Relaxed surfaces of AsScO4 (I41/a)

Miller indices refer to the conventional cell with roughly a = 4.8 Å, c = 10.8 Å. A slab's termination, or an adsorbate's site, needn't be the most stable one. Unless it was free, the lattice is the bulk crystal's, which may come from another functional.

A (001) slab (4 As, 16 O and 4 Sc atoms), relaxed in r2SCAN:
24
Lattice="4.8042 0 0 0 4.8042 0 0 0 24.6655" pbc="T T F"
O 3.636 1.454 7.409
O 1.169 3.35 7.409
As 0 2.402 8.179
Sc 2.402 0 8.42
O 0.847 1.209 9.098
O 3.957 3.595 9.098
O 3.203 1.139 10.161
O 1.602 3.665 10.161
Sc 0 0 10.99
As 2.402 2.402 10.979
O 1.155 1.613 11.83
O 3.649 3.191 11.83
O 3.649 0.789 12.836
O 1.155 4.015 12.836
As 2.402 0 13.686
Sc 0 2.402 13.676
O 1.602 1.263 14.504
O 3.203 3.541 14.504
O 3.957 1.193 15.567
O 0.847 3.611 15.567
Sc 2.402 2.402 16.246
As 0 0 16.486
O 1.169 0.948 17.256
O 3.636 3.856 17.256

A (112) slab (8 As, 32 O and 8 Sc atoms), relaxed in r2SCAN:
48
Lattice="6.3523 0 0 0 6.7942 0 0 0 27.7438" pbc="T T F"
O 2.83 1.013 7.95
O 1.831 3.732 8.439
O 6.003 1.443 8.745
As 2.694 2.284 8.937
O 5.506 5.378 9.082
O 4.108 3.193 9.426
Sc 0.032 3.424 9.582
As 5.535 0.184 9.704
Sc 3.234 5.036 9.672
O 3.902 0.132 10.277
O 1.704 2.134 10.354
O 1.373 4.902 10.703
O 6.221 0.336 11.265
O 6.003 3.073 11.645
O 3.98 4.743 11.65
Sc 1.387 1.707 12.34
O 3.635 1.908 12.259
As 4.521 3.332 12.448
As 1.344 5.117 12.395
Sc 4.512 6.772 12.489
O 2.268 6.532 12.604
O 1.893 3.673 13.1
O 6.211 5.427 13.166
O 5.951 1.386 13.644
O 4.48 3.71 14.1
O 2.185 1.423 14.643
O 4.22 6.463 14.578
O 1.811 5.358 15.14
As 5.91 1.763 15.296
Sc 5.918 5.118 15.255
As 2.735 6.773 15.349
Sc 2.691 3.388 15.404
O 0.443 3.188 15.485
O 0.098 0.352 16.094
O 4.428 2.023 16.099
O 4.21 4.76 16.479
O 2.705 0.194 17.041
O 2.374 2.962 17.39
O 0.176 4.964 17.467
As 4.896 4.912 18.04
Sc 0.845 0.06 18.072
Sc 4.046 1.671 18.162
O 6.323 1.902 18.317
O 4.925 6.512 18.662
As 1.384 2.812 18.807
O 4.428 3.653 18.998
O 2.248 1.363 19.305
O 1.249 4.083 19.794
